Relaxed surfaces of CaPb2 (I41/amd)

Miller indices refer to the conventional cell with roughly a = 5.0 Å, c = 28.6 Å. A slab's termination, or an adsorbate's site, needn't be the most stable one. Unless it was free, the lattice is the bulk crystal's, which may come from another functional.

A (001) slab (4 Ca and 8 Pb atoms), relaxed in r2SCAN+rVV10:
12
Lattice="4.7741 0 0 0 4.7741 0 0 0 28.0497" pbc="T T F"
Ca 2.387 0 7.723
Pb 0 2.387 7.795
Pb 0 0 10.139
Pb 2.387 2.387 10.092
Ca 2.387 0 12.523
Pb 0 2.387 12.988
Pb 2.387 2.387 15.062
Ca 0 0 15.527
Pb 2.387 0 17.911
Pb 0 2.387 17.958
Ca 0 0 20.327
Pb 2.387 2.387 20.255
